Relaxed point defects in KCuPdS5 (P21/m)

Each is one defect in a periodic cell, named by the atoms that it adds and removes. Nearby atoms may have rearranged, and its site needn't be the most stable one. Unless it was free, the lattice is the bulk crystal's, which may come from another functional.

One interstitial Pd atom (Cu8K8Pd9S40, charge +1, atomic moments summing to 0.8 μB), loosely relaxed in r2SCAN+rVV10:
65
Lattice="-4.1578 6.751 -8.2556 -4.1578 -6.751 -8.2556 -11.9673 0 -0.124" pbc="T T T"
S -15.949 0.149 -14.796
S -9.926 0.125 -14.806
S -7.749 -1.695 -13.305
S -13.695 -1.639 -13.257
K -13.407 2.312 -13.04
K -7.773 1.698 -12.856
Pd -15.22 0.024 -12.491
K -10.693 -1.646 -12.001
K -17.028 -2.263 -11.94
S -16.741 1.691 -11.729
S -10.715 1.748 -11.555
S -14.489 -0.104 -10.19
S -14.51 -3.302 -10.138
S -8.538 -0.077 -10.06
S -14.467 3.514 -10.117
S -8.548 -3.241 -10.014
S -8.541 3.525 -9.995
S -13.189 -1.731 -9.801
S -13.169 5.094 -9.678
S -7.255 -1.654 -9.607
S -11.202 1.738 -9.584
S -5.2 1.707 -9.583
S -7.234 5.104 -9.595
S -5.234 -5.106 -9.533
S -11.216 -5.014 -9.522
Cu -13.478 1.693 -9.327
Cu -7.479 1.71 -9.262
Cu -13.491 -5.055 -9.192
Cu -7.51 -5.037 -9.22
Pd -16.123 -0.007 -8.471
Pd -16.123 -3.38 -8.435
Pd -10.156 0.049 -8.357
Pd -16.103 3.39 -8.428
Pd -10.159 -6.699 -8.262
Pd -10.147 -3.32 -8.282
Pd -10.162 3.4 -8.286
Cu -12.786 -1.64 -7.554
Cu -6.804 -1.657 -7.372
Cu -12.788 5.098 -7.418
Cu -6.82 5.082 -7.349
S -15.057 -1.681 -7.203
S -9.078 -1.588 -7.066
S -13.105 1.706 -7.059
S -15.069 5.067 -7.144
S -7.057 -5.047 -6.987
S -7.071 1.697 -7.011
S -9.102 5.096 -7.021
S -13.088 -4.973 -6.938
S -11.792 0.142 -6.652
S -5.763 -3.458 -6.586
S -11.774 -3.395 -6.597
S -5.746 0.135 -6.604
S -11.807 3.282 -6.608
S -5.763 3.273 -6.603
S -3.493 -1.68 -5.088
S -9.495 -1.414 -5.079
K -9.583 1.759 -4.677
K -3.656 1.644 -4.597
K -12.529 -1.711 -3.797
K -6.5 -1.592 -3.757
S -12.626 1.458 -3.388
S -6.654 1.733 -3.257
S -10.324 -0.092 -1.828
S -4.401 -0.083 -1.739
Pd -11.961 -0.001 -0.127

One interstitial Pd atom (Cu8K8Pd9S40, charge -1, atomic moments summing to 0.8 μB), loosely relaxed in r2SCAN+rVV10:
65
Lattice="-4.1578 6.751 -8.2556 -4.1578 -6.751 -8.2556 -11.9673 0 -0.124" pbc="T T T"
S -15.844 0.095 -14.808
S -9.916 0.116 -14.821
S -13.6 -1.708 -13.312
S -7.68 -1.692 -13.281
K -13.739 1.685 -12.898
K -7.823 1.707 -12.434
K -16.662 -1.691 -12.07
K -10.683 -1.698 -11.986
S -16.768 1.689 -11.623
S -10.846 1.683 -11.535
S -14.497 -3.243 -10.154
S -8.521 -3.272 -10.05
S -14.487 -0.103 -10.082
S -14.493 3.467 -10.09
S -8.542 -0.113 -9.991
S -8.545 3.491 -9.983
S -13.179 -1.688 -9.707
S -7.205 -1.691 -9.653
S -13.204 5.065 -9.695
S -7.209 5.069 -9.657
S -5.26 -5.091 -9.61
S -11.226 -5.072 -9.546
S -11.226 1.682 -9.533
S -5.25 1.689 -9.509
Cu -13.516 -5.055 -9.262
Cu -7.5 -5.068 -9.227
Cu -13.501 1.686 -9.205
Cu -7.536 1.69 -9.126
Pd -4.342 -3.16 -8.421
Pd -16.115 3.353 -8.377
Pd -4.296 6.575 -8.408
Pd -10.116 -3.37 -8.312
Pd -10.144 -0.006 -8.291
Pd -4.164 0.016 -8.252
Pd -10.152 3.384 -8.286
Pd -10.127 6.736 -8.298
Cu -12.754 -1.724 -7.448
Cu -6.738 -1.691 -7.434
Cu -12.763 5.099 -7.443
Cu -6.742 5.058 -7.436
Pd -15.161 -5.011 -7.082
S -9.033 -1.682 -7.061
S -15.03 -1.628 -7.108
S -15.053 5.042 -7.137
S -13.005 -5.059 -6.965
S -13.065 1.683 -6.966
S -9.032 5.062 -7.048
S -7.1 -5.072 -6.946
S -7.095 1.69 -6.901
S -11.676 -3.468 -6.571
S -11.756 0.098 -6.586
S -11.774 3.284 -6.585
S -5.783 -3.491 -6.52
S -5.78 0.111 -6.519
S -5.769 3.263 -6.537
S -9.443 -1.659 -5.068
S -3.508 -1.657 -4.99
K -9.606 1.703 -4.63
K -3.637 1.674 -4.582
K -12.512 -1.7 -3.83
K -6.517 -1.689 -3.736
S -12.677 1.651 -3.482
S -6.645 1.678 -3.289
S -10.359 -0.126 -1.888
S -4.378 -0.112 -1.782

One interstitial S atom (Cu8K8Pd8S41, charge +2), loosely relaxed in r2SCAN+rVV10:
65
Lattice="-4.1578 6.751 -8.2556 -4.1578 -6.751 -8.2556 -11.9673 0 -0.124" pbc="T T T"
S -15.916 0.138 -14.962
S -9.91 0.102 -14.855
S -13.61 -1.681 -13.375
S -7.608 -1.67 -13.331
K -13.728 1.687 -12.991
K -7.847 1.659 -12.891
S -16.885 2.577 -12.492
K -16.61 -1.897 -12.166
K -10.68 -1.672 -11.985
S -10.809 1.678 -11.581
S -16.875 1.058 -11.285
S -14.482 -3.267 -10.102
S -8.436 -3.252 -10.115
S -8.489 -0.105 -10.057
S -14.546 3.442 -10.093
S -8.473 3.457 -10.05
S -14.535 -0.139 -10.01
S -11.127 -5.085 -9.671
S -13.18 -1.694 -9.693
S -7.156 -1.66 -9.67
S -13.224 5.004 -9.736
S -11.202 1.684 -9.594
S -7.176 5.034 -9.643
S -5.196 -5.036 -9.527
Cu -13.396 -5.085 -9.423
Cu -7.471 -5.062 -9.255
Cu -13.476 1.674 -9.276
S -5.317 1.598 -9.218
Cu -7.613 1.686 -8.999
Pd -16.098 -3.388 -8.374
Pd -10.06 -3.395 -8.425
Pd -10.126 -0.014 -8.366
Pd -10.081 3.341 -8.333
Pd -4.165 3.382 -8.228
Pd -4.175 -0.093 -8.104
Cu -12.775 -1.628 -7.456
Cu -12.73 5.065 -7.52
Cu -6.776 -1.679 -7.408
Cu -6.756 5.024 -7.399
S -13.026 -5.045 -7.206
S -15.017 5.073 -7.175
S -15.019 -1.763 -7.073
S -9.046 -1.696 -7.121
S -9.033 5.056 -7.101
S -7.065 -5.081 -7.003
S -13.035 1.699 -7.024
S -11.726 -3.463 -6.836
S -7.074 1.68 -6.793
S -5.782 -3.494 -6.575
S -11.713 0.133 -6.628
S -11.719 3.271 -6.647
S -5.747 3.265 -6.468
S -5.795 0.06 -6.403
S -9.508 -1.715 -5.146
S -3.493 -1.747 -4.983
K -9.56 1.709 -4.664
K -3.553 1.686 -4.607
K -12.546 -1.248 -3.784
K -6.564 -1.733 -3.704
S -6.57 1.669 -3.392
S -12.58 1.792 -3.378
S -10.31 -0.127 -1.88
S -4.309 -0.136 -1.809
Pd -11.921 0.01 -0.168
Pd -5.952 -0.032 -0.13

One interstitial S atom (Cu8K8Pd8S41, charge -2, atomic moments summing to 1.6 μB), loosely relaxed in r2SCAN+rVV10:
65
Lattice="-4.1578 6.751 -8.2556 -4.1578 -6.751 -8.2556 -11.9673 0 -0.124" pbc="T T T"
S -19.22 1.115 -15.139
S -15.956 0.132 -14.909
S -10.164 0.093 -14.656
S -7.692 -1.898 -13.265
S -13.653 -1.683 -13.303
K -13.803 1.719 -12.933
K -7.906 1.944 -12.4
K -16.699 -1.67 -12.097
K -10.697 -1.679 -11.977
S -16.818 1.648 -11.672
S -10.904 1.721 -11.528
S -14.528 -3.275 -10.108
S -8.454 -3.217 -10.103
S -14.502 -0.117 -10.11
S -14.527 3.451 -10.124
S -8.562 -0.086 -10.042
S -8.581 3.511 -9.919
S -13.202 -1.705 -9.701
S -7.175 -1.609 -9.698
S -13.19 5.004 -9.739
S -11.126 -4.983 -9.559
S -5.288 1.63 -9.553
S -7.203 5.071 -9.623
Cu -13.373 -5.062 -9.478
S -5.259 -5.069 -9.537
S -11.274 1.719 -9.527
Cu -7.505 -5.019 -9.202
Cu -13.553 1.681 -9.192
Cu -7.565 1.691 -9.122
Pd -16.12 -0.013 -8.396
Pd -10.13 -6.74 -8.321
Pd -4.195 -3.361 -8.274
Pd -9.99 -3.271 -8.32
Pd -10.156 0.043 -8.309
Pd -4.2 3.277 -8.283
Pd -10.202 3.402 -8.253
Pd -4.34 6.511 -8.309
Cu -12.706 -1.728 -7.477
Cu -6.714 -1.666 -7.469
Cu -12.791 5.067 -7.482
Cu -6.791 5.047 -7.41
S -13.172 -5.044 -7.132
S -15.019 -1.684 -7.149
S -8.968 -1.562 -7.075
S -15.059 4.825 -7.116
S -13.086 1.696 -6.955
S -9.095 5.069 -7.043
S -7.196 -5.019 -6.922
S -7.107 1.641 -6.913
S -11.473 -3.315 -6.555
S -11.78 0.122 -6.593
S -5.834 -3.474 -6.548
S -5.744 0.106 -6.532
S -5.81 3.243 -6.544
S -11.8 3.292 -6.549
S -9.294 -1.485 -5.071
S -3.456 -1.64 -5.025
K -9.578 1.732 -4.647
K -3.592 1.668 -4.585
K -12.415 -1.684 -3.869
K -6.462 -1.636 -3.706
S -12.637 1.715 -3.407
S -6.558 1.755 -3.318
S -10.275 -0.136 -1.93
S -4.336 -0.082 -1.782

One interstitial S atom (Cu8K8Pd8S41, charge -4), loosely relaxed in r2SCAN+rVV10:
65
Lattice="-4.1578 6.751 -8.2556 -4.1578 -6.751 -8.2556 -11.9673 0 -0.124" pbc="T T T"
S -15.612 0.005 -14.912
S -9.921 -0.012 -14.774
S -13.384 -1.899 -13.367
S -7.542 -1.78 -13.24
K -13.868 1.785 -12.989
K -8.051 1.402 -12.44
K -16.499 -1.654 -12.17
K -10.544 -1.744 -11.867
S -16.911 1.787 -11.706
S -11.064 1.931 -11.486
S -14.215 -3.242 -10.399
S -14.556 -0.036 -10.162
S -8.588 3.419 -10.051
S -14.553 3.518 -10.142
S -8.127 -3.282 -9.907
S -8.753 -0.123 -9.93
S -13.16 -1.556 -9.803
S -7.171 4.904 -9.741
S -13.182 5.042 -9.71
S -11.018 -5.097 -9.561
S -5.36 1.793 -9.576
S -5.228 -5.21 -9.468
Cu -13.28 -5.05 -9.506
S -11.397 1.72 -9.485
S -6.418 -2.081 -9.441
Cu -7.493 -5.213 -9.067
Cu -7.654 1.589 -9.11
Cu -13.664 1.738 -9.128
Pd -4.537 -3.24 -8.417
Pd -16.127 3.382 -8.391
Pd -16.077 6.661 -8.366
Pd -9.919 6.668 -8.361
Pd -10.002 -3.347 -8.344
Pd -10.341 0.038 -8.283
Pd -4.227 0.154 -8.326
Pd -10.173 3.337 -8.299
Cu -12.904 -1.66 -7.525
Cu -6.685 4.988 -7.513
Cu -12.639 5.093 -7.508
S -13.313 -5.006 -7.181
Cu -6.777 -1.743 -7.218
S -15.198 -1.494 -7.223
S -9.085 -1.577 -7.124
S -8.933 4.944 -7.12
S -14.956 5.008 -7.116
S -15.211 -4.317 -6.95
S -13.171 1.749 -6.898
S -7.116 1.716 -6.943
S -7.219 -5.293 -6.822
S -11.83 -3.449 -6.769
S -11.779 3.258 -6.554
S -11.933 0.099 -6.544
S -5.798 0.142 -6.523
S -5.743 3.239 -6.521
S -6.371 -3.596 -6
S -9.533 -1.607 -5.113
S -3.584 -1.437 -5.086
K -9.562 1.632 -4.717
K -3.57 1.744 -4.51
K -12.558 -1.697 -3.907
K -6.574 -1.578 -3.649
S -12.603 1.594 -3.335
S -6.5 1.693 -3.331
S -4.212 -0.179 -1.886
S -10.292 -0.09 -1.839

One interstitial S atom (Cu8K8Pd8S41, charge +1, atomic moments summing to 0.7 μB), loosely relaxed in r2SCAN+rVV10:
65
Lattice="-4.1578 6.751 -8.2556 -4.1578 -6.751 -8.2556 -11.9673 0 -0.124" pbc="T T T"
S -15.907 0.127 -14.956
S -9.925 0.095 -14.855
S -13.633 -1.674 -13.358
S -7.63 -1.668 -13.319
K -13.751 1.697 -12.976
K -7.87 1.652 -12.902
S -16.958 2.611 -12.47
K -16.624 -1.899 -12.163
K -10.688 -1.681 -11.988
S -10.814 1.678 -11.589
S -16.881 1.061 -11.303
S -14.472 -3.271 -10.095
S -8.423 -3.254 -10.127
S -8.485 -0.101 -10.062
S -14.535 3.448 -10.097
S -8.48 3.455 -10.051
S -14.516 -0.143 -10.008
S -11.12 -5.088 -9.684
S -13.169 -1.699 -9.671
S -7.151 -1.657 -9.671
S -13.207 5.014 -9.736
S -11.201 1.68 -9.595
S -7.173 5.028 -9.641
S -5.188 -5.047 -9.526
Cu -13.391 -5.085 -9.432
Cu -7.471 -5.065 -9.258
Cu -13.479 1.678 -9.274
S -5.303 1.602 -9.226
Cu -7.609 1.683 -9.009
Pd -16.092 -3.389 -8.376
Pd -10.056 -3.393 -8.445
Pd -10.115 -0.01 -8.363
Pd -10.106 3.364 -8.349
Pd -4.155 3.378 -8.23
Pd -4.153 -0.076 -8.104
Cu -12.738 5.059 -7.512
Cu -12.761 -1.661 -7.433
Cu -6.768 -1.679 -7.405
Cu -6.777 5.023 -7.386
S -13.022 -5.059 -7.211
S -15.022 5.073 -7.167
S -15.016 -1.752 -7.074
S -9.046 -1.698 -7.125
S -9.052 5.059 -7.091
S -7.073 -5.077 -7.001
S -13.037 1.69 -7.023
S -11.698 -3.492 -6.826
S -7.069 1.681 -6.8
S -5.779 -3.494 -6.575
S -11.711 0.123 -6.634
S -11.727 3.27 -6.648
S -5.746 3.273 -6.475
S -5.782 0.063 -6.408
S -9.51 -1.723 -5.144
S -3.51 -1.727 -4.982
K -9.547 1.702 -4.661
K -3.548 1.693 -4.614
K -12.543 -1.236 -3.782
K -6.562 -1.73 -3.709
S -6.539 1.66 -3.408
S -12.572 1.794 -3.383
S -10.313 -0.125 -1.877
S -4.305 -0.136 -1.813
Pd -11.932 0.004 -0.161
Pd -5.936 -0.014 -0.123

One interstitial S atom (Cu8K8Pd8S41, charge -1, atomic moments summing to 0.7 μB), loosely relaxed in r2SCAN+rVV10:
65
Lattice="-4.1578 6.751 -8.2556 -4.1578 -6.751 -8.2556 -11.9673 0 -0.124" pbc="T T T"
S -15.863 0.065 -14.886
S -10.034 0.084 -14.795
S -13.624 -1.722 -13.291
S -7.683 -1.747 -13.304
K -13.798 1.702 -12.932
K -7.932 1.783 -12.334
K -16.676 -1.664 -12.083
K -10.687 -1.697 -11.978
S -16.811 1.678 -11.651
S -10.919 1.702 -11.519
S -14.516 -3.269 -10.122
S -8.457 -3.235 -10.091
S -14.522 -0.106 -10.115
S -14.537 3.461 -10.125
S -8.576 -0.107 -9.978
S -8.59 3.495 -9.93
S -13.216 -1.685 -9.708
S -7.185 -1.629 -9.657
S -13.229 5.038 -9.724
Cu -13.341 -5.069 -9.561
S -11.095 -5.034 -9.604
S -7.202 5.025 -9.62
S -5.255 -5.073 -9.53
S -11.285 1.695 -9.518
S -5.278 1.664 -9.533
Cu -7.516 -5.054 -9.232
Cu -13.565 1.686 -9.195
Cu -7.563 1.688 -9.112
Pd -16.13 0.008 -8.392
Pd -10.02 -3.291 -8.327
Pd -4.213 -3.34 -8.292
Pd -10.182 0.021 -8.275
Pd -4.183 3.32 -8.271
Pd -10.205 3.378 -8.253
Pd -4.262 6.649 -8.315
Pd -10.087 6.713 -8.329
Cu -12.766 -1.707 -7.468
Cu -12.8 5.075 -7.48
Cu -6.744 -1.666 -7.425
Cu -6.805 5.015 -7.379
S -13.01 -5.045 -7.179
S -15.092 4.972 -7.16
S -15.06 -1.661 -7.149
S -7.154 -5.066 -6.963
S -9.007 -1.596 -7.046
S -13.114 1.693 -6.954
S -9.074 5.026 -7.032
S -14.944 -5.264 -6.868
S -7.093 1.665 -6.908
S -11.545 -3.332 -6.584
S -11.812 0.116 -6.572
S -11.826 3.285 -6.558
S -5.845 -3.483 -6.543
S -5.75 0.111 -6.526
S -5.774 3.242 -6.529
S -3.503 -1.659 -5.033
S -9.37 -1.564 -5.044
K -9.574 1.714 -4.678
K -3.585 1.683 -4.589
K -12.489 -1.703 -3.841
K -6.493 -1.659 -3.713
S -12.626 1.688 -3.384
S -6.529 1.719 -3.358
S -10.361 -0.122 -1.873
S -4.321 -0.127 -1.807

One interstitial S atom (Cu8K8Pd8S41, charge -3, atomic moments summing to 0.8 μB), loosely relaxed in r2SCAN+rVV10:
65
Lattice="-4.1578 6.751 -8.2556 -4.1578 -6.751 -8.2556 -11.9673 0 -0.124" pbc="T T T"
S -15.64 0 -14.898
S -9.925 -0.001 -14.763
S -13.402 -1.861 -13.362
S -7.562 -1.772 -13.248
K -13.862 1.729 -12.971
K -7.993 1.39 -12.442
K -16.538 -1.63 -12.195
K -10.559 -1.723 -11.862
S -16.883 1.788 -11.695
S -11.025 1.82 -11.507
S -14.399 -3.244 -10.317
S -14.573 -0.055 -10.155
S -8.583 3.438 -10.059
S -14.531 3.501 -10.133
S -8.189 -3.307 -9.913
S -8.673 -0.114 -9.926
S -13.23 -1.612 -9.781
S -7.182 4.936 -9.738
S -13.186 5.049 -9.706
S -11.06 -5.09 -9.577
S -5.345 1.794 -9.571
S -5.238 -5.195 -9.454
Cu -13.324 -5.026 -9.533
S -6.533 -2.054 -9.479
S -11.351 1.687 -9.507
Cu -13.623 1.708 -9.167
Cu -7.489 -5.217 -9.067
Cu -7.641 1.631 -9.119
Pd -4.532 -3.17 -8.357
Pd -16.118 3.383 -8.394
Pd -16.088 6.671 -8.359
Pd -9.957 6.677 -8.362
Pd -10.03 -3.354 -8.349
Pd -10.274 0.009 -8.287
Pd -4.241 0.143 -8.312
Pd -10.166 3.336 -8.307
Cu -12.887 -1.673 -7.51
Cu -6.7 5.006 -7.511
Cu -12.655 5.085 -7.497
Cu -6.743 -1.733 -7.262
S -13.282 -5.016 -7.207
S -15.175 -1.469 -7.185
S -9.061 -1.63 -7.104
S -14.965 5.015 -7.118
S -8.951 4.959 -7.115
S -15.155 -4.3 -6.923
S -13.134 1.715 -6.932
S -7.117 1.734 -6.938
S -7.188 -5.25 -6.811
S -11.828 -3.472 -6.756
S -11.884 0.079 -6.561
S -11.771 3.247 -6.571
S -5.808 0.157 -6.516
S -5.745 3.257 -6.532
S -6.198 -3.571 -6.106
S -9.51 -1.651 -5.104
S -3.583 -1.415 -5.064
K -9.57 1.646 -4.702
K -3.578 1.76 -4.528
K -12.551 -1.694 -3.888
K -6.576 -1.615 -3.662
S -12.628 1.622 -3.319
S -6.521 1.697 -3.339
S -4.245 -0.167 -1.88
S -10.315 -0.101 -1.841

K in place of one Cu atom (Cu7K9Pd8S40, charge -2), loosely relaxed in r2SCAN+rVV10:
64
Lattice="-4.1578 6.751 -8.2556 -4.1578 -6.751 -8.2556 -11.9673 0 -0.124" pbc="T T T"
Pd -14.354 -0.03 -16.483
S -9.993 0.11 -14.866
S -15.946 0.071 -14.743
S -13.723 -1.686 -13.36
S -7.517 -1.563 -13.293
K -13.73 1.655 -12.934
K -7.775 1.706 -12.761
K -10.727 -1.694 -12.118
K -16.668 -1.684 -11.959
S -16.687 1.675 -11.644
S -10.859 1.695 -11.611
S -14.312 -0.219 -10.234
S -8.711 -0.212 -10.215
S -14.46 3.46 -10.166
S -8.777 3.605 -10.224
S -14.47 -3.353 -10.103
S -8.657 -3.321 -10.059
S -13.07 -1.841 -9.757
S -7.361 -1.694 -9.755
S -13.156 5.056 -9.76
S -7.394 5.064 -9.771
S -11.276 1.675 -9.62
S -5.286 -5.082 -9.538
S -5.106 1.538 -9.515
S -11.292 -5.109 -9.353
Cu -13.555 1.638 -9.252
Cu -7.554 -5.04 -9.213
Cu -13.566 -5.12 -9.088
Pd -15.893 -0.119 -8.478
Pd -16.116 -3.417 -8.419
Pd -10.257 -0.075 -8.419
Pd -16.033 3.242 -8.397
Pd -10.283 3.412 -8.4
Pd -10.176 -3.399 -8.233
K -7.693 1.694 -8.167
Cu -6.73 -1.631 -7.582
Cu -6.866 5.111 -7.583
Cu -12.696 -1.774 -7.492
Cu -12.747 5.064 -7.5
S -14.953 -1.808 -7.163
S -15.012 5.083 -7.167
S -9.049 -1.654 -7.126
S -9.107 4.998 -7.089
S -7.099 -5.031 -6.97
S -13.121 1.646 -7.017
S -13.101 -5.083 -6.84
S -5.582 0.058 -6.782
S -5.807 -3.438 -6.614
S -11.785 0.074 -6.627
S -11.812 3.237 -6.618
S -5.667 3.554 -6.571
S -11.747 -3.524 -6.479
S -7.016 2.447 -5.52
S -9.458 -1.651 -5.123
S -3.334 -1.802 -5.034
K -3.81 1.674 -4.685
K -9.781 1.667 -4.562
K -6.454 -1.435 -4.034
K -12.479 -1.73 -3.754
S -12.752 1.664 -3.416
S -6.775 1.765 -3.164
S -10.344 -0.128 -1.845
S -4.493 -0.028 -1.78
Pd -0.017 -0.015 -0.034

K in place of one Cu atom (Cu7K9Pd8S40, charge -4), relaxed in r2SCAN+rVV10:
64
Lattice="-4.1578 6.751 -8.2556 -4.1578 -6.751 -8.2556 -11.9673 0 -0.124" pbc="T T T"
Pd -14.341 -0.064 -16.412
S -9.992 0.012 -14.821
S -15.932 0.109 -14.677
S -13.781 -1.569 -13.336
S -7.48 -1.631 -13.245
K -13.739 1.712 -12.954
K -7.763 1.656 -12.775
K -10.688 -1.768 -12.209
K -16.664 -1.688 -11.951
S -16.69 1.625 -11.645
S -10.864 1.659 -11.605
S -14.214 3.536 -10.322
S -8.756 -0.267 -10.241
S -14.382 -0.17 -10.192
S -8.755 3.581 -10.192
S -14.468 -3.344 -10.061
S -8.654 -3.393 -10.025
S -13.108 -1.79 -9.755
S -7.38 -1.728 -9.778
S -7.386 5.06 -9.77
S -13.021 5.159 -9.777
S -11.275 1.661 -9.609
S -5.304 -5.091 -9.481
S -5.035 1.687 -9.481
S -11.11 -5.141 -9.405
Cu -13.352 -5.068 -9.197
Cu -13.566 1.694 -9.226
Cu -7.561 -5.087 -9.102
Pd -15.845 3.446 -8.486
Pd -15.952 -0.065 -8.427
Pd -10.28 -0.091 -8.417
Pd -10.264 3.402 -8.371
Pd -4.17 -3.399 -8.267
Pd -4.171 6.715 -8.266
Pd -10.164 -3.392 -8.219
K -7.667 1.571 -8.162
Cu -6.748 -1.646 -7.617
Cu -6.726 5.011 -7.635
Cu -12.729 -1.762 -7.5
Cu -12.656 5.09 -7.505
S -14.978 -1.779 -7.138
S -9.059 -1.642 -7.111
S -14.923 5.126 -7.128
S -13.132 1.681 -7.003
S -9.066 4.972 -7.039
S -13.12 -5.065 -6.893
S -7.079 -5.085 -6.883
S -5.61 3.308 -6.804
S -5.648 0.015 -6.693
S -5.834 -3.427 -6.585
S -11.827 0.072 -6.63
S -11.79 3.244 -6.58
S -11.775 -3.506 -6.501
S -7.589 2.643 -5.504
S -9.458 -1.669 -5.102
S -3.3 -1.809 -4.997
K -3.849 1.713 -4.728
K -10.018 1.494 -4.469
K -6.462 -1.419 -3.991
S -6.934 1.83 -3.751
K -12.457 -1.793 -3.677
S -12.871 1.661 -3.38
S -10.282 -0.071 -1.765
S -4.526 -0.031 -1.743

K in place of one Cu atom (Cu7K9Pd8S40, charge -1, atomic moments summing to 0.7 μB), loosely relaxed in r2SCAN+rVV10:
64
Lattice="-4.1578 6.751 -8.2556 -4.1578 -6.751 -8.2556 -11.9673 0 -0.124" pbc="T T T"
Pd -14.35 -0.023 -16.496
S -9.978 0.112 -14.872
S -15.938 0.083 -14.754
S -13.668 -1.742 -13.368
S -7.522 -1.558 -13.294
K -13.733 1.658 -12.936
K -7.782 1.699 -12.771
K -10.72 -1.771 -12.128
K -16.659 -1.696 -11.991
S -16.692 1.676 -11.641
S -10.865 1.691 -11.617
S -14.403 -0.184 -10.18
S -8.752 -0.233 -10.246
S -14.456 3.49 -10.159
S -8.766 3.602 -10.235
S -14.482 -3.319 -10.097
S -8.642 -3.331 -10.043
S -7.375 -1.682 -9.76
S -13.152 5.082 -9.758
S -7.384 5.056 -9.772
S -13.118 -1.777 -9.734
S -11.286 1.685 -9.629
S -5.265 -5.07 -9.548
S -5.114 1.629 -9.522
S -11.304 -5.094 -9.357
Cu -13.556 1.657 -9.257
Cu -7.527 -5.058 -9.24
Cu -13.58 -5.095 -9.091
Pd -16.123 -3.4 -8.413
Pd -10.281 -0.068 -8.43
Pd -15.972 -0.042 -8.421
Pd -16.015 3.306 -8.4
Pd -10.281 3.422 -8.413
K -7.728 1.67 -8.251
Pd -10.185 -3.394 -8.238
Cu -6.856 5.083 -7.559
Cu -12.72 -1.737 -7.468
Cu -6.802 -1.633 -7.538
Cu -12.738 5.075 -7.504
S -14.984 -1.77 -7.155
S -15.002 5.114 -7.164
S -9.086 -1.646 -7.131
S -9.097 5.001 -7.107
S -7.108 -5.047 -6.995
S -13.121 1.673 -7.019
S -13.095 -5.077 -6.846
S -5.821 -3.447 -6.622
S -5.615 -0.014 -6.647
S -11.79 0.104 -6.625
S -11.803 3.252 -6.626
S -5.644 3.513 -6.574
S -11.762 -3.5 -6.491
S -6.779 2.093 -5.65
S -9.483 -1.632 -5.13
S -3.368 -1.805 -5.031
K -9.718 1.696 -4.587
K -3.701 1.654 -4.623
K -6.516 -1.539 -3.936
K -12.49 -1.71 -3.756
S -12.689 1.679 -3.415
S -6.753 1.734 -3.135
S -10.34 -0.107 -1.857
S -4.484 -0.04 -1.785
Pd -11.977 0 -0.166

K in place of one Cu atom (Cu7K9Pd8S40, charge -3, atomic moments summing to 0.7 μB), relaxed in r2SCAN+rVV10:
64
Lattice="-4.1578 6.751 -8.2556 -4.1578 -6.751 -8.2556 -11.9673 0 -0.124" pbc="T T T"
Pd -14.348 -0.059 -16.421
S -9.978 0.071 -14.819
S -15.961 0.09 -14.72
S -13.774 -1.636 -13.318
S -7.501 -1.611 -13.26
K -13.743 1.682 -12.944
K -7.754 1.671 -12.77
K -10.715 -1.684 -12.141
K -16.672 -1.694 -11.951
S -16.689 1.621 -11.665
S -10.856 1.687 -11.602
S -14.322 3.498 -10.261
S -8.732 -0.252 -10.225
S -14.375 -0.197 -10.195
S -8.756 3.595 -10.189
S -14.458 -3.358 -10.07
S -8.638 -3.372 -10.024
S -7.366 -1.718 -9.753
S -13.08 5.107 -9.769
S -13.1 -1.807 -9.748
S -7.386 5.068 -9.747
S -11.271 1.668 -9.609
S -5.283 -5.089 -9.493
S -5.08 1.605 -9.519
S -11.118 -5.142 -9.417
Cu -13.361 -5.098 -9.221
Cu -13.559 1.661 -9.248
Cu -7.541 -5.069 -9.128
Pd -15.955 3.338 -8.456
Pd -16.12 -3.403 -8.396
Pd -15.952 -0.091 -8.447
Pd -10.269 -0.086 -8.416
Pd -10.267 3.403 -8.37
Pd -4.17 6.716 -8.266
Pd -10.158 -3.398 -8.228
K -7.657 1.597 -8.192
Cu -6.747 -1.642 -7.573
Cu -6.797 5.073 -7.581
Cu -12.721 -1.764 -7.493
Cu -12.718 5.067 -7.504
S -14.974 -1.778 -7.141
S -9.062 -1.653 -7.111
S -14.981 5.084 -7.143
S -13.13 1.661 -7.015
S -9.099 4.988 -7.035
S -13.111 -5.071 -6.906
S -7.079 -5.054 -6.903
S -5.635 0.045 -6.701
S -5.807 -3.434 -6.584
S -11.81 0.072 -6.63
S -11.807 3.238 -6.596
S -5.654 3.423 -6.642
S -11.764 -3.516 -6.509
S -7.404 2.691 -5.564
S -9.462 -1.661 -5.106
S -3.314 -1.808 -5.003
K -3.785 1.671 -4.708
K -9.936 1.552 -4.514
K -6.457 -1.427 -3.993
S -6.87 1.871 -3.778
K -12.465 -1.778 -3.705
S -12.812 1.654 -3.384
S -10.304 -0.098 -1.79
S -4.513 -0.024 -1.724
